Relaxed structures from a DFT study of these cases:
- an antiparallel bilayer of PtS2 in AbC AcB stacking; at +4% biaxial strain, sites lettered from the bottom, anions in capitals
- an antiparallel bilayer of PtS2 midway between AbC AcB and AbC BaC stacking; at +4% biaxial strain, sites lettered from the bottom, anions in capitals
- an antiparallel bilayer of PtS2 in AbC CbA stacking; at +4% biaxial strain, sites lettered from the bottom, anions in capitals
- an antiparallel bilayer of PtS2 sliding from AbC AcB to AbC BaC stacking; at +4% biaxial strain, sites lettered from the bottom, anions in capitals
- an antiparallel bilayer of PtS2 with its upper layer shifted 1/6 of the cell's long diagonal from AbC CbA stacking; at +4% biaxial strain, sites lettered from the bottom, anions in capitals
- an antiparallel bilayer of PtS2 with its upper layer shifted 5/12 of the cell's long diagonal from AbC CbA stacking; at +4% biaxial strain, sites lettered from the bottom, anions in capitals

They can include metastable forms, forms that only their symmetry keeps from distorting, and reference structures, such as a clean host or a free molecule. Many lattices were held, and may come from another functional.

A free-standing sheet (1 Pt and 2 S atoms), relaxed in r2SCAN+rVV10:
3
Lattice="3.1769 -1.8342 0 3.1769 1.8342 0 0 0 17" pbc="T T F"
S 0 0 7.328
Pt 2.118 0 8.5
S 4.236 0 9.672

A free-standing sheet (2 Pt and 4 S atoms), relaxed in r2SCAN+rVV10:
6
Lattice="3.1769 -1.8342 0 3.1769 1.8342 0 0 0 22" pbc="T T F"
S 0 0 6.792
Pt 2.118 0 7.965
S 4.236 0 9.137
S 4.236 0 12.863
Pt 2.118 0 14.035
S 0 0 15.208

A free-standing sheet (2 Pt and 4 S atoms), relaxed in r2SCAN+rVV10 with the layers' lateral shift held:
6
Lattice="3.1769 -1.8342 0 3.1769 1.8342 0 0 0 22" pbc="T T F"
S 0.002 0 6.983
Pt 2.121 0 8.156
S 4.231 0 9.327
S 5.299 0 12.673
Pt 3.175 0 13.844
S 1.057 0 15.017

A free-standing sheet (2 Pt and 4 S atoms), relaxed in r2SCAN+rVV10:
6
Lattice="3.1769 -1.8342 0 3.1769 1.8342 0 0 0 22" pbc="T T F"
S 0 0 7.255
Pt 2.118 0 8.43
S 4.236 0 9.597
S 0 0 12.401
Pt 4.236 0 13.571
S 2.118 0 14.746

A free-standing sheet (2 Pt and 4 S atoms), relaxed in r2SCAN+rVV10 with the layers' lateral shift held:
6
Lattice="3.1769 -1.8342 0 3.1769 1.8342 0 0 0 22" pbc="T T F"
S 0 0 7.217
Pt 2.115 0 8.392
S 4.239 0 9.56
S 0.528 0 12.439
Pt 4.765 0 13.609
S 2.649 0 14.783

A free-standing sheet (2 Pt and 4 S atoms), relaxed in r2SCAN+rVV10 with the layers' lateral shift held:
6
Lattice="3.1769 -1.8342 0 3.1769 1.8342 0 0 0 22" pbc="T T F"
S 0.001 0 7.186
Pt 2.116 0 8.36
S 4.237 0 9.529
S 1.06 0 12.471
Pt 5.293 0 13.64
S 3.178 0 14.814

A free-standing sheet (1 Pt and 2 S atoms), relaxed in r2SCAN+rVV10:
3
Lattice="3.1547 -1.8342 0 3.1547 1.8342 0 0 0 17" pbc="T T F"
S 6.306 0 7.321
Pt 2.103 0 8.5
S 4.21 0 9.679

A free-standing sheet (1 Pt and 2 S atoms), relaxed in r2SCAN+rVV10:
3
Lattice="3.1991 -1.8342 0 3.1991 1.8342 0 0 0 17" pbc="T T F"
S 0.003 0 7.334
Pt 2.133 0 8.5
S 4.262 0 9.666

A free-standing sheet (1 Pt and 2 S atoms), relaxed in rev-vdW-DF2:
3
Lattice="3.1942 -1.8442 0 3.1942 1.8442 0 0 0 17" pbc="T T F"
S 0 0 7.329
Pt 2.129 0 8.5
S 4.259 0 9.671

A free-standing sheet (2 Pt and 4 S atoms), relaxed in rev-vdW-DF2:
6
Lattice="3.1942 -1.8442 0 3.1942 1.8442 0 0 0 22" pbc="T T F"
S 0 0 6.842
Pt 2.129 0 8.015
S 4.259 0 9.187
S 4.259 0 12.813
Pt 2.129 0 13.985
S 0 0 15.158

A free-standing sheet (2 Pt and 4 S atoms), relaxed in rev-vdW-DF2 with the layers' lateral shift held:
6
Lattice="3.1942 -1.8442 0 3.1942 1.8442 0 0 0 22" pbc="T T F"
S 0.002 0 7.035
Pt 2.134 0 8.208
S 4.253 0 9.378
S 5.329 0 12.621
Pt 3.191 0 13.792
S 1.062 0 14.965

A free-standing sheet (2 Pt and 4 S atoms), relaxed in rev-vdW-DF2:
6
Lattice="3.1942 -1.8442 0 3.1942 1.8442 0 0 0 22" pbc="T T F"
S 0 0 7.312
Pt 2.129 0 8.487
S 4.259 0 9.653
S 0 0 12.343
Pt 4.259 0 13.516
S 2.129 0 14.69

A free-standing sheet (2 Pt and 4 S atoms), relaxed in rev-vdW-DF2 with the layers' lateral shift held:
6
Lattice="3.1942 -1.8442 0 3.1942 1.8442 0 0 0 22" pbc="T T F"
S 0 0 7.275
Pt 2.126 0 8.45
S 4.262 0 9.617
S 0.53 0 12.38
Pt 4.791 0 13.551
S 2.664 0 14.726

A free-standing sheet (2 Pt and 4 S atoms), relaxed in rev-vdW-DF2 with the layers' lateral shift held:
6
Lattice="3.1942 -1.8442 0 3.1942 1.8442 0 0 0 22" pbc="T T F"
S 0.002 0 7.244
Pt 2.127 0 8.419
S 4.26 0 9.588
S 1.065 0 12.412
Pt 5.322 0 13.581
S 3.196 0 14.756

A free-standing sheet (1 Pt and 2 S atoms), relaxed in rev-vdW-DF2:
3
Lattice="3.1719 -1.8442 0 3.1719 1.8442 0 0 0 17" pbc="T T F"
S 6.34 0 7.321
Pt 2.115 0 8.5
S 4.233 0 9.679

A free-standing sheet (1 Pt and 2 S atoms), relaxed in rev-vdW-DF2:
3
Lattice="3.2166 -1.8442 0 3.2166 1.8442 0 0 0 17" pbc="T T F"
S 0.003 0 7.335
Pt 2.144 0 8.5
S 4.285 0 9.665

A free-standing sheet (1 Pt and 2 S atoms), relaxed in optB86b-vdW:
3
Lattice="3.1918 -1.8428 0 3.1918 1.8428 0 0 0 17" pbc="T T F"
S 0 0 7.328
Pt 2.128 0 8.5
S 4.256 0 9.672

A free-standing sheet (2 Pt and 4 S atoms), relaxed in optB86b-vdW:
6
Lattice="3.1918 -1.8428 0 3.1918 1.8428 0 0 0 22" pbc="T T F"
S 0 0 6.843
Pt 2.128 0 8.016
S 4.256 0 9.189
S 4.256 0 12.811
Pt 2.128 0 13.984
S 0 0 15.157

A free-standing sheet (2 Pt and 4 S atoms), relaxed in optB86b-vdW with the layers' lateral shift held:
6
Lattice="3.1918 -1.8428 0 3.1918 1.8428 0 0 0 22" pbc="T T F"
S 0.002 0 7.031
Pt 2.132 0 8.206
S 4.25 0 9.376
S 5.325 0 12.623
Pt 3.189 0 13.795
S 1.061 0 14.969

A free-standing sheet (2 Pt and 4 S atoms), relaxed in optB86b-vdW:
6
Lattice="3.1918 -1.8428 0 3.1918 1.8428 0 0 0 22" pbc="T T F"
S 0 0 7.306
Pt 2.128 0 8.482
S 4.256 0 9.649
S 0 0 12.347
Pt 4.256 0 13.521
S 2.128 0 14.696

A free-standing sheet (2 Pt and 4 S atoms), relaxed in optB86b-vdW with the layers' lateral shift held:
6
Lattice="3.1918 -1.8428 0 3.1918 1.8428 0 0 0 22" pbc="T T F"
S 0 0 7.269
Pt 2.125 0 8.445
S 4.259 0 9.613
S 0.53 0 12.384
Pt 4.788 0 13.556
S 2.662 0 14.732

A free-standing sheet (2 Pt and 4 S atoms), relaxed in optB86b-vdW with the layers' lateral shift held:
6
Lattice="3.1918 -1.8428 0 3.1918 1.8428 0 0 0 22" pbc="T T F"
S 0.001 0 7.238
Pt 2.126 0 8.414
S 4.256 0 9.584
S 1.065 0 12.416
Pt 5.318 0 13.586
S 3.193 0 14.762

A free-standing sheet (1 Pt and 2 S atoms), relaxed in optB86b-vdW:
3
Lattice="3.1695 -1.8428 0 3.1695 1.8428 0 0 0 17" pbc="T T F"
S 6.335 0 7.321
Pt 2.113 0 8.5
S 4.23 0 9.679

A free-standing sheet (1 Pt and 2 S atoms), relaxed in optB86b-vdW:
3
Lattice="3.2142 -1.8428 0 3.2142 1.8428 0 0 0 17" pbc="T T F"
S 0.003 0 7.335
Pt 2.143 0 8.5
S 4.282 0 9.665

A free-standing sheet (1 Pt and 2 S atoms), relaxed in LDA:
3
Lattice="3.1691 -1.8297 0 3.1691 1.8297 0 0 0 17" pbc="T T F"
S 0 0 7.367
Pt 2.113 0 8.5
S 4.225 0 9.633

A free-standing sheet (2 Pt and 4 S atoms), relaxed in LDA:
6
Lattice="3.1691 -1.8297 0 3.1691 1.8297 0 0 0 22" pbc="T T F"
S 0 0 6.932
Pt 2.113 0 8.066
S 4.225 0 9.2
S 4.225 0 12.8
Pt 2.113 0 13.934
S 0 0 15.068

A free-standing sheet (2 Pt and 4 S atoms), relaxed in LDA with the layers' lateral shift held:
6
Lattice="3.1691 -1.8297 0 3.1691 1.8297 0 0 0 22" pbc="T T F"
S 0.001 0 7.155
Pt 2.117 0 8.29
S 4.22 0 9.423
S 5.287 0 12.577
Pt 3.166 0 13.71
S 1.054 0 14.845

A free-standing sheet (2 Pt and 4 S atoms), relaxed in LDA:
6
Lattice="3.1691 -1.8297 0 3.1691 1.8297 0 0 0 22" pbc="T T F"
S 0 0 7.456
Pt 2.113 0 8.592
S 4.225 0 9.724
S 0 0 12.271
Pt 4.225 0 13.41
S 2.113 0 14.547

A free-standing sheet (2 Pt and 4 S atoms), relaxed in LDA with the layers' lateral shift held:
6
Lattice="3.1691 -1.8297 0 3.1691 1.8297 0 0 0 22" pbc="T T F"
S 0.001 0 7.423
Pt 2.109 0 8.56
S 4.228 0 9.692
S 0.526 0 12.305
Pt 4.754 0 13.442
S 2.643 0 14.578

A free-standing sheet (2 Pt and 4 S atoms), relaxed in LDA with the layers' lateral shift held:
6
Lattice="3.1691 -1.8297 0 3.1691 1.8297 0 0 0 22" pbc="T T F"
S 0.002 0 7.393
Pt 2.11 0 8.53
S 4.226 0 9.664
S 1.057 0 12.336
Pt 5.279 0 13.47
S 3.171 0 14.607

A free-standing sheet (1 Pt and 2 S atoms), relaxed in LDA:
3
Lattice="3.1469 -1.8297 0 3.1469 1.8297 0 0 0 17" pbc="T T F"
S 6.29 0 7.359
Pt 2.098 0 8.5
S 4.2 0 9.641

A free-standing sheet (1 Pt and 2 S atoms), relaxed in LDA:
3
Lattice="3.1913 -1.8297 0 3.1913 1.8297 0 0 0 17" pbc="T T F"
S 0.003 0 7.374
Pt 2.128 0 8.5
S 4.252 0 9.626

A free-standing sheet (2 Pt and 4 S atoms), relaxed in r2SCAN+rVV10 with the layers' lateral shift held:
6
Lattice="3.1769 -1.8342 0 3.1769 1.8342 0 0 0 22" pbc="T T F"
S 3.178 1.832 7.099
Pt 2.117 -0.004 8.273
S 4.237 0.006 9.442
S 1.06 0.452 12.558
Pt 5.293 0.462 13.727
S 3.178 0.461 14.901
